Relaxed structures from a DFT study of Co(PF3)2 adsorbed on Si-terminated CoSi2(111)

They can include metastable forms and reference structures, such as a clean host or a free molecule. Learned potentials proposed many of the starting structures, and made any amorphous part.

A slab (Co37F6P2Si72), relaxed in rev-vdW-DF2 with the first 54 atoms held:
117
Lattice="11.3475 0 0 -5.6737 9.8272 0 0 0 27.5" pbc="T T F"
Si 0 2.184 6
Si 3.783 2.184 6
Si 7.565 2.184 6
Si -1.891 5.46 6
Si 1.891 5.46 6
Si 5.674 5.46 6
Si -3.782 8.735 6
Si 0 8.735 6
Si 3.783 8.735 6
Co 1.891 1.092 6.772
Co 5.674 1.092 6.772
Co 9.456 1.092 6.772
Co 0 4.368 6.772
Co 3.783 4.368 6.772
Co 7.565 4.368 6.772
Co -1.891 7.643 6.772
Co 1.891 7.643 6.772
Co 5.674 7.643 6.772
Si 0 0 7.544
Si 3.783 0 7.544
Si 7.565 0 7.544
Si -1.891 3.276 7.544
Si 1.891 3.276 7.544
Si 5.674 3.276 7.544
Si -3.783 6.552 7.544
Si 0 6.552 7.544
Si 3.783 6.552 7.544
Si 1.891 1.092 9.088
Si 5.674 1.092 9.088
Si 9.456 1.092 9.088
Si 0 4.368 9.088
Si 3.783 4.368 9.088
Si 7.565 4.368 9.088
Si -1.891 7.643 9.088
Si 1.891 7.643 9.088
Si 5.674 7.643 9.088
Co 0 0 9.861
Co 3.783 0 9.861
Co 7.565 0 9.861
Co -1.891 3.276 9.861
Co 1.891 3.276 9.861
Co 5.674 3.276 9.861
Co -3.783 6.552 9.861
Co 0 6.552 9.861
Co 3.783 6.552 9.861
Si 0 2.184 10.633
Si 3.783 2.184 10.633
Si 7.565 2.184 10.633
Si -1.891 5.46 10.633
Si 1.891 5.46 10.633
Si 5.674 5.46 10.633
Si -3.782 8.735 10.633
Si 0 8.735 10.633
Si 3.783 8.735 10.633
Si -1.861 3.256 12.195
Si 1.922 3.258 12.188
Si 5.706 3.257 12.196
Si -3.753 6.531 12.187
Si 0.027 6.534 12.19
Si 3.819 6.534 12.191
Si -5.646 9.813 12.187
Si -1.86 9.812 12.188
Si 1.924 9.805 12.197
Co 0.03 2.168 12.939
Co 3.808 2.167 12.941
Co 7.594 2.164 12.938
Co -1.87 5.441 12.943
Co 1.92 5.444 12.929
Co 5.709 5.442 12.948
Co -3.757 8.723 12.918
Co 0.022 8.721 12.945
Co 3.819 8.72 12.949
Si 1.913 1.086 13.717
Si 5.696 1.08 13.725
Si 9.481 1.08 13.725
Si 7.588 4.347 13.733
Si 0.022 4.356 13.702
Si 3.807 4.358 13.704
Si -1.871 7.625 13.709
Si 1.916 7.631 13.699
Si 5.699 7.624 13.718
Si 0.025 2.181 15.247
Si 3.802 2.18 15.248
Si 1.914 5.441 15.245
Si -3.763 8.726 15.181
Si 7.589 2.166 15.254
Si -1.878 5.447 15.258
Si 5.708 5.453 15.267
Si 0.009 8.712 15.263
Si 3.824 8.713 15.27
Co 1.912 1.054 16.036
Co 5.696 1.077 16.037
Co 9.476 1.075 16.037
Co 0.017 4.355 16.003
Co 3.808 4.353 16.004
Co -1.92 7.65 16.016
Co 1.912 7.635 15.992
Co 5.745 7.649 16.033
Co 7.585 4.34 16.054
Si 0.017 0.045 16.692
Si 3.802 0.028 16.663
Si -1.868 3.261 16.703
Si 1.905 3.278 16.695
Si 5.683 3.26 16.702
Si 0.019 6.537 16.658
Si 3.791 6.535 16.652
Si 1.905 9.811 16.699
Si 7.601 6.467 16.778
Co -3.802 8.583 17.77
F -0.813 8.464 19.137
F 4.513 8.575 19.081
P 6.053 8.229 19.181
P -2.376 8.635 19.293
F 5.886 6.742 19.683
F 3.331 0.079 20.223
F -2.546 7.535 20.417
F -5.082 8.903 20.598

A slab (Co37F6P2Si72), relaxed in rev-vdW-DF2 with the first 54 atoms held:
117
Lattice="11.3475 0 0 -5.6737 9.8272 0 0 0 27.5" pbc="T T F"
Si 0 2.184 6
Si 3.783 2.184 6
Si 7.565 2.184 6
Si -1.891 5.46 6
Si 1.891 5.46 6
Si 5.674 5.46 6
Si -3.782 8.735 6
Si 0 8.735 6
Si 3.783 8.735 6
Co 1.891 1.092 6.772
Co 5.674 1.092 6.772
Co 9.456 1.092 6.772
Co 0 4.368 6.772
Co 3.783 4.368 6.772
Co 7.565 4.368 6.772
Co -1.891 7.643 6.772
Co 1.891 7.643 6.772
Co 5.674 7.643 6.772
Si 0 0 7.544
Si 3.783 0 7.544
Si 7.565 0 7.544
Si -1.891 3.276 7.544
Si 1.891 3.276 7.544
Si 5.674 3.276 7.544
Si -3.783 6.552 7.544
Si 0 6.552 7.544
Si 3.783 6.552 7.544
Si 1.891 1.092 9.088
Si 5.674 1.092 9.088
Si 9.456 1.092 9.088
Si 0 4.368 9.088
Si 3.783 4.368 9.088
Si 7.565 4.368 9.088
Si -1.891 7.643 9.088
Si 1.891 7.643 9.088
Si 5.674 7.643 9.088
Co 0 0 9.861
Co 3.783 0 9.861
Co 7.565 0 9.861
Co -1.891 3.276 9.861
Co 1.891 3.276 9.861
Co 5.674 3.276 9.861
Co -3.783 6.552 9.861
Co 0 6.552 9.861
Co 3.783 6.552 9.861
Si 0 2.184 10.633
Si 3.783 2.184 10.633
Si 7.565 2.184 10.633
Si -1.891 5.46 10.633
Si 1.891 5.46 10.633
Si 5.674 5.46 10.633
Si -3.782 8.735 10.633
Si 0 8.735 10.633
Si 3.783 8.735 10.633
Si -1.857 3.257 12.19
Si 1.921 3.256 12.188
Si 5.698 3.26 12.191
Si -3.751 6.529 12.197
Si 0.029 6.537 12.187
Si 3.814 6.538 12.188
Si -5.641 9.808 12.196
Si -1.86 9.809 12.196
Si 1.922 9.81 12.188
Co 0.033 2.164 12.944
Co 3.802 2.167 12.947
Co 7.591 2.169 12.93
Co -1.856 5.443 12.945
Co 1.919 5.447 12.918
Co 5.694 5.446 12.948
Co -3.752 8.716 12.938
Co 0.031 8.719 12.94
Co 3.809 8.72 12.94
Si 1.913 1.072 13.732
Si 5.695 1.081 13.703
Si 9.479 1.082 13.703
Si 0.025 4.348 13.711
Si 3.803 4.351 13.715
Si 7.588 4.356 13.699
Si -1.866 7.63 13.724
Si 1.916 7.638 13.717
Si 5.696 7.633 13.724
Si 7.587 2.167 15.245
Si 1.916 5.451 15.182
Si 0.027 8.732 15.249
Si 3.803 8.733 15.246
Si 0.03 2.173 15.26
Si 3.792 2.177 15.266
Si -1.855 5.436 15.263
Si 5.677 5.439 15.269
Si -3.759 8.718 15.254
Co 5.688 1.079 16.003
Co 9.479 1.079 16.005
Co 0.069 4.373 16.019
Co 3.752 4.376 16.03
Co 7.584 4.36 15.992
Co -1.87 7.628 16.037
Co 1.914 7.606 16.037
Co 5.696 7.63 16.036
Co 1.912 1.065 16.053
Si 7.578 0.003 16.695
Si -1.881 3.262 16.659
Si 5.695 3.26 16.651
Si -3.766 6.537 16.698
Si 0.017 6.579 16.665
Si 3.802 6.598 16.691
Si -5.665 9.813 16.699
Si -1.869 9.812 16.704
Si 1.889 3.191 16.776
Co 1.949 5.305 17.77
F -1.039 5.197 19.138
F 4.982 5.306 19.081
P 3.445 4.941 19.175
P 0.526 5.35 19.296
F 3.627 3.449 19.656
F 0.504 6.609 20.244
F 0.687 4.232 20.403
F 3.226 5.591 20.603

A slab (Co37F6P2Si72), relaxed in rev-vdW-DF2 with the first 54 atoms held:
117
Lattice="11.3475 0 0 -5.6737 9.8272 0 0 0 27.5" pbc="T T F"
Si 0 2.184 6
Si 3.783 2.184 6
Si 7.565 2.184 6
Si -1.891 5.46 6
Si 1.891 5.46 6
Si 5.674 5.46 6
Si -3.782 8.735 6
Si 0 8.735 6
Si 3.783 8.735 6
Co 1.891 1.092 6.772
Co 5.674 1.092 6.772
Co 9.456 1.092 6.772
Co 0 4.368 6.772
Co 3.783 4.368 6.772
Co 7.565 4.368 6.772
Co -1.891 7.643 6.772
Co 1.891 7.643 6.772
Co 5.674 7.643 6.772
Si 0 0 7.544
Si 3.783 0 7.544
Si 7.565 0 7.544
Si -1.891 3.276 7.544
Si 1.891 3.276 7.544
Si 5.674 3.276 7.544
Si -3.783 6.552 7.544
Si 0 6.552 7.544
Si 3.783 6.552 7.544
Si 1.891 1.092 9.088
Si 5.674 1.092 9.088
Si 9.456 1.092 9.088
Si 0 4.368 9.088
Si 3.783 4.368 9.088
Si 7.565 4.368 9.088
Si -1.891 7.643 9.088
Si 1.891 7.643 9.088
Si 5.674 7.643 9.088
Co 0 0 9.861
Co 3.783 0 9.861
Co 7.565 0 9.861
Co -1.891 3.276 9.861
Co 1.891 3.276 9.861
Co 5.674 3.276 9.861
Co -3.783 6.552 9.861
Co 0 6.552 9.861
Co 3.783 6.552 9.861
Si 0 2.184 10.633
Si 3.783 2.184 10.633
Si 7.565 2.184 10.633
Si -1.891 5.46 10.633
Si 1.891 5.46 10.633
Si 5.674 5.46 10.633
Si -3.782 8.735 10.633
Si 0 8.735 10.633
Si 3.783 8.735 10.633
Si -1.863 3.255 12.188
Si 1.918 3.263 12.191
Si 5.704 3.258 12.188
Si -3.756 6.534 12.187
Si 0.032 6.536 12.188
Si 3.814 6.533 12.196
Si -5.639 9.811 12.197
Si -1.858 9.807 12.19
Si 1.925 9.808 12.196
Co 0.022 2.173 12.948
Co 3.809 2.168 12.93
Co 7.592 2.168 12.939
Co -1.866 5.442 12.918
Co 5.704 5.441 12.94
Co 1.916 5.451 12.947
Co -3.751 8.713 12.945
Co 0.034 8.716 12.944
Co 3.815 8.719 12.939
Si 1.913 1.078 13.698
Si 5.694 1.077 13.703
Si 9.476 1.078 13.724
Si 7.582 4.349 13.716
Si 0.025 4.358 13.716
Si 3.803 4.355 13.703
Si -1.862 7.631 13.711
Si 1.92 7.634 13.733
Si 5.698 7.628 13.724
Si 3.809 2.173 15.245
Si 7.577 2.167 15.246
Si -1.872 5.442 15.181
Si 5.69 5.438 15.249
Si 0.02 2.191 15.269
Si 1.902 5.455 15.266
Si -3.743 8.716 15.263
Si 0.025 8.714 15.26
Si 3.81 8.723 15.254
Co 1.908 1.079 15.992
Co 5.696 1.078 16.005
Co 9.479 1.079 16.036
Co -0.022 4.39 16.03
Co 3.801 4.362 16.003
Co 7.608 4.367 16.036
Co -1.86 7.58 16.019
Co 5.698 7.633 16.037
Co 1.925 7.638 16.054
Si 7.582 0 16.699
Si 9.426 3.235 16.69
Si 1.916 3.265 16.651
Si 5.678 3.263 16.695
Si 3.808 6.54 16.704
Si 7.55 6.522 16.664
Si -5.652 9.82 16.699
Si -1.874 9.825 16.659
Si 0.072 6.595 16.779
Co -1.729 5.484 17.77
F -0.201 2.861 19.075
F -3.111 8.13 19.144
P -0.674 4.367 19.177
P -2.491 6.685 19.297
F 0.696 4.967 19.682
F 7.727 6.081 20.214
F -1.46 7.072 20.433
F -1.365 4.209 20.593

A slab (Co37F6P2Si72), relaxed in rev-vdW-DF2 with the first 54 atoms held:
117
Lattice="11.3475 0 0 -5.6737 9.8272 0 0 0 27.5" pbc="T T F"
Si 0 2.184 6
Si 3.783 2.184 6
Si 7.565 2.184 6
Si -1.891 5.46 6
Si 1.891 5.46 6
Si 5.674 5.46 6
Si -3.782 8.735 6
Si 0 8.735 6
Si 3.783 8.735 6
Co 1.891 1.092 6.772
Co 5.674 1.092 6.772
Co 9.456 1.092 6.772
Co 0 4.368 6.772
Co 3.783 4.368 6.772
Co 7.565 4.368 6.772
Co -1.891 7.643 6.772
Co 1.891 7.643 6.772
Co 5.674 7.643 6.772
Si 0 0 7.544
Si 3.783 0 7.544
Si 7.565 0 7.544
Si -1.891 3.276 7.544
Si 1.891 3.276 7.544
Si 5.674 3.276 7.544
Si -3.783 6.552 7.544
Si 0 6.552 7.544
Si 3.783 6.552 7.544
Si 1.891 1.092 9.088
Si 5.674 1.092 9.088
Si 9.456 1.092 9.088
Si 0 4.368 9.088
Si 3.783 4.368 9.088
Si 7.565 4.368 9.088
Si -1.891 7.643 9.088
Si 1.891 7.643 9.088
Si 5.674 7.643 9.088
Co 0 0 9.861
Co 3.783 0 9.861
Co 7.565 0 9.861
Co -1.891 3.276 9.861
Co 1.891 3.276 9.861
Co 5.674 3.276 9.861
Co -3.783 6.552 9.861
Co 0 6.552 9.861
Co 3.783 6.552 9.861
Si 0 2.184 10.633
Si 3.783 2.184 10.633
Si 7.565 2.184 10.633
Si -1.891 5.46 10.633
Si 1.891 5.46 10.633
Si 5.674 5.46 10.633
Si -3.782 8.735 10.633
Si 0 8.735 10.633
Si 3.783 8.735 10.633
Si -1.855 3.259 12.191
Si 1.921 3.255 12.187
Si 5.7 3.258 12.19
Si -3.75 6.529 12.197
Si 0.028 6.538 12.187
Si 3.814 6.537 12.188
Si -5.642 9.809 12.196
Si -1.861 9.808 12.195
Si 1.922 9.81 12.188
Co 0.035 2.166 12.948
Co 3.804 2.165 12.943
Co 7.593 2.169 12.93
Co -1.855 5.444 12.949
Co 1.916 5.447 12.918
Co 5.696 5.445 12.945
Co -3.753 8.715 12.938
Co 0.03 8.719 12.939
Co 3.809 8.719 12.941
Si 1.915 1.072 13.733
Si 5.696 1.081 13.702
Si 9.48 1.082 13.704
Si 0.025 4.349 13.718
Si 3.803 4.35 13.709
Si 7.589 4.355 13.699
Si -1.866 7.631 13.725
Si 1.914 7.638 13.716
Si 5.696 7.632 13.725
Si 7.588 2.166 15.245
Si 1.911 5.45 15.181
Si 0.025 8.732 15.247
Si 3.802 8.732 15.248
Si 0.035 2.177 15.267
Si 3.796 2.172 15.258
Si -1.849 5.437 15.27
Si 5.683 5.436 15.263
Si -3.758 8.717 15.254
Co 5.69 1.08 16.003
Co 9.481 1.078 16.004
Co 0.072 4.373 16.033
Co 3.753 4.374 16.016
Co 7.586 4.359 15.992
Co -1.871 7.627 16.038
Co 1.913 7.606 16.036
Co 5.696 7.629 16.037
Co 1.912 1.064 16.054
Si 7.579 0.002 16.695
Si 5.692 3.261 16.658
Si 9.465 3.259 16.652
Si -3.768 6.535 16.7
Si 0.017 6.597 16.692
Si 3.802 6.579 16.662
Si -5.664 9.811 16.702
Si -1.868 9.812 16.703
Si 1.927 3.191 16.779
Co 1.872 5.308 17.77
F 4.861 5.187 19.137
F -1.161 5.293 19.08
P 0.381 4.958 19.183
P 3.299 5.365 19.292
F 0.223 3.475 19.697
F 3.337 6.644 20.212
F 3.125 4.275 20.426
F 0.589 5.646 20.594

A slab (Co37F6P2Si72), relaxed in rev-vdW-DF2 with the first 54 atoms held:
117
Lattice="11.3475 0 0 -5.6737 9.8272 0 0 0 27.5" pbc="T T F"
Si 0 2.184 6
Si 3.783 2.184 6
Si 7.565 2.184 6
Si -1.891 5.46 6
Si 1.891 5.46 6
Si 5.674 5.46 6
Si -3.782 8.735 6
Si 0 8.735 6
Si 3.783 8.735 6
Co 1.891 1.092 6.772
Co 5.674 1.092 6.772
Co 9.456 1.092 6.772
Co 0 4.368 6.772
Co 3.783 4.368 6.772
Co 7.565 4.368 6.772
Co -1.891 7.643 6.772
Co 1.891 7.643 6.772
Co 5.674 7.643 6.772
Si 0 0 7.544
Si 3.783 0 7.544
Si 7.565 0 7.544
Si -1.891 3.276 7.544
Si 1.891 3.276 7.544
Si 5.674 3.276 7.544
Si -3.783 6.552 7.544
Si 0 6.552 7.544
Si 3.783 6.552 7.544
Si 1.891 1.092 9.088
Si 5.674 1.092 9.088
Si 9.456 1.092 9.088
Si 0 4.368 9.088
Si 3.783 4.368 9.088
Si 7.565 4.368 9.088
Si -1.891 7.643 9.088
Si 1.891 7.643 9.088
Si 5.674 7.643 9.088
Co 0 0 9.861
Co 3.783 0 9.861
Co 7.565 0 9.861
Co -1.891 3.276 9.861
Co 1.891 3.276 9.861
Co 5.674 3.276 9.861
Co -3.783 6.552 9.861
Co 0 6.552 9.861
Co 3.783 6.552 9.861
Si 0 2.184 10.633
Si 3.783 2.184 10.633
Si 7.565 2.184 10.633
Si -1.891 5.46 10.633
Si 1.891 5.46 10.633
Si 5.674 5.46 10.633
Si -3.782 8.735 10.633
Si 0 8.735 10.633
Si 3.783 8.735 10.633
Si -1.86 3.253 12.197
Si 1.92 3.261 12.188
Si 5.706 3.261 12.188
Si -3.749 6.531 12.196
Si 0.032 6.533 12.196
Si 3.814 6.534 12.188
Si -5.639 9.808 12.19
Si -1.862 9.807 12.188
Si 1.916 9.81 12.191
Co 0.035 2.167 12.945
Co 3.81 2.17 12.918
Co 7.586 2.17 12.948
Co -1.86 5.439 12.938
Co 1.923 5.442 12.94
Co 5.701 5.444 12.939
Co -3.749 8.715 12.944
Co 0.02 8.718 12.947
Co 3.809 8.72 12.93
Si 1.917 1.072 13.711
Si 5.695 1.074 13.716
Si 9.479 1.079 13.699
Si 0.026 4.354 13.724
Si 3.808 4.362 13.716
Si 7.587 4.357 13.724
Si -1.869 7.623 13.733
Si 1.913 7.632 13.703
Si 5.697 7.633 13.703
Si 3.808 2.175 15.181
Si 1.919 5.456 15.248
Si 5.695 5.457 15.246
Si 3.806 8.717 15.245
Si 0.037 2.159 15.263
Si 7.569 2.163 15.269
Si -1.867 5.441 15.254
Si -3.752 8.723 15.26
Si 0.01 8.728 15.266
Co 1.962 1.096 16.019
Co 5.644 1.099 16.031
Co 9.476 1.083 15.992
Co 3.806 4.33 16.035
Co 0.021 4.351 16.037
Co 7.588 4.353 16.036
Co 1.906 7.63 16.003
Co 5.697 7.63 16.005
Co -1.87 7.616 16.054
Si -1.874 3.26 16.698
Si 1.909 3.303 16.663
Si 5.694 3.321 16.69
Si -3.773 6.536 16.699
Si 0.024 6.535 16.704
Si 3.796 6.554 16.695
Si -5.663 9.812 16.659
Si 1.913 9.81 16.651
Si -1.893 9.742 16.779
Co 3.842 2.031 17.769
F 0.855 1.916 19.139
F 6.876 2.018 19.076
P 5.335 1.677 19.179
P 2.418 2.092 19.294
F 5.498 0.193 19.688
F 2.381 3.371 20.214
F 2.59 1.002 20.427
F 5.126 2.36 20.592
